Relaxed point defects in BiTe2Mg2Li3 (I-4m2)

Each is one defect in a periodic cell, named by the atoms that it adds and removes. Nearby atoms may have rearranged, and its site needn't be the most stable one. Unless it was free, the lattice is the bulk crystal's, which may come from another functional.

One interstitial H atom (Bi6HLi18Mg12Te12, charge +1), loosely relaxed in r2SCAN:
49
Lattice="4.676 -9.352 0 -2.338 2.338 10.0739 -9.352 -9.352 0" pbc="T T T"
Bi -4.701 -9.34 0.003
Mg -4.683 -16.386 1.625
Mg -0.019 -11.682 1.632
Mg -4.691 -6.977 1.637
Mg -0.013 -7.016 1.616
Mg 0.005 -2.325 1.635
Mg -4.695 -11.689 1.675
Li -2.339 -14.014 1.832
Li 2.321 -9.357 1.799
Li -2.342 -9.348 1.845
Li -2.357 -4.657 1.821
Li -7.034 -14.028 1.852
Li -7.027 -9.349 1.863
Te -7.033 -11.687 3.319
Te -2.349 -11.682 3.304
Te -7.027 -6.997 3.293
Te -2.342 -6.994 3.279
Te 2.333 -7.029 3.275
Te -2.341 -2.32 3.276
Li -4.708 -16.033 4.885
Li -0.043 -2.654 4.897
Li -4.665 -11.667 5.026
Li -0.019 -7.067 5.004
Li -4.673 -6.985 5.013
Li -4.684 -2.376 5.014
H -7.52 -9.352 6.5
Te -9.254 -9.349 6.562
Te 0.056 -9.369 6.731
Te -4.69 -4.682 6.733
Te -0.009 -4.721 6.739
Te -4.679 -13.981 6.751
Te -4.798 -9.337 6.751
Li -7.024 -14.03 8.208
Li -2.352 -9.351 8.19
Li -2.36 -4.701 8.204
Li -7.013 -4.645 8.227
Mg -4.701 -11.673 8.43
Mg -4.706 -6.98 8.412
Mg -0.018 -7.035 8.402
Mg -9.338 -6.92 8.408
Mg -4.688 -2.359 8.39
Mg -0.007 -2.432 8.406
Li -2.461 -0.01 8.424
Li -6.965 -9.344 8.489
Bi -7.001 -16.369 10.026
Bi -2.348 -11.668 10.042
Bi -2.358 -7.019 10.039
Bi -2.337 -2.334 10.038
Bi -7.049 -11.693 10.069

One interstitial H atom (Bi6HLi18Mg12Te12, charge -1), loosely relaxed in r2SCAN:
49
Lattice="4.676 -9.352 0 -2.338 2.338 10.0739 -9.352 -9.352 0" pbc="T T T"
Bi 0.031 -9.246 0.034
Bi -9.287 -9.355 0.099
Bi -4.502 -13.949 0.175
Bi -4.612 -9.34 0.152
Mg -0.07 -11.64 1.63
Mg -4.672 -6.917 1.649
Mg -4.593 -16.31 1.733
Mg 0.052 -6.882 1.651
Li -2.383 -4.585 1.693
Mg -0.026 -2.342 1.705
Li -6.922 -13.965 1.807
Mg -4.555 -11.633 1.864
Li -6.941 -9.296 1.897
Li 2.336 -9.291 1.894
Li -2.288 -9.245 1.971
Li -2.279 -13.959 2.072
Te -2.268 -6.818 3.291
Te -2.386 -2.316 3.287
Te -7.075 -11.643 3.373
Te -2.22 -11.575 3.435
Te -6.957 -7.01 3.438
Te 2.37 -6.919 3.363
Li -9.339 -6.999 5.103
Li -0.003 -7.016 5.076
Li -4.558 -6.745 5.074
Li -4.676 -2.303 5.128
Li -0.333 -2.34 5.135
Li -6.748 -13.071 5.708
Li -6.808 -10.035 5.827
Te -4.403 -9.036 6.62
Te -9.357 -9.34 6.718
H -6.587 -11.584 6.812
Te 0.052 -9.282 6.832
Te 0.156 -4.636 6.845
Te -4.577 -14.215 6.875
Te -4.653 -4.562 6.881
Mg -5.094 -11.47 7.912
Li -2.31 -9.269 8.292
Li -2.274 -4.589 8.272
Li -2.289 0.025 8.258
Li -7.005 -4.63 8.387
Li -6.85 -14.045 8.527
Mg -9.019 -11.536 8.462
Mg -9.212 -7.138 8.531
Mg -4.71 -6.999 8.464
Mg 0.064 -6.996 8.519
Mg -4.713 -2.253 8.552
Bi -2.535 -11.608 9.998
Bi -2.211 -2.255 10.025
